Relaxed surfaces of TlGaTe2 (I4/mcm)

Miller indices refer to the conventional cell with roughly a = 8.5 Å, c = 6.8 Å. A slab's termination, or an adsorbate's site, needn't be the most stable one. Unless it was free, the lattice is the bulk crystal's, which may come from another functional.

A (301) slab (8 Ga, 16 Te and 8 Tl atoms), relaxed in r2SCAN+rVV10:
32
Lattice="8.4652 0 0 4.2326 11.0939 0 0 0 24.8716" pbc="T T F"
Te 7.084 2.185 7.242
Tl 8.71 10.585 7.97
Te 9.894 5.364 8.42
Te 11.393 8.907 8.389
Ga 8.03 0.143 8.459
Tl 4.413 3.011 9.246
Ga 8.557 3.258 9.173
Te 7.006 8.452 9.794
Te 1.481 1.091 9.905
Tl 4.069 6.276 10.43
Ga 8.5 6.355 10.399
Te 5.644 0.537 11.124
Te 7.077 4.241 11.149
Tl 4.165 9.461 11.747
Ga 8.427 9.474 11.747
Te 2.814 3.719 12.426
Te 9.883 7.375 12.446
Ga 4.271 1.62 13.125
Tl 8.533 1.633 13.125
Te 5.621 6.853 13.723
Te 7.054 10.557 13.748
Tl 8.629 4.818 14.441
Ga 4.198 4.739 14.472
Te 11.217 10.003 14.966
Te 5.692 2.641 15.078
Tl 8.285 8.083 15.626
Ga 4.141 7.835 15.698
Ga 4.668 10.951 16.413
Te 1.305 2.186 16.483
Te 2.803 5.73 16.452
Tl 3.988 0.509 16.901
Te 5.614 8.909 17.629
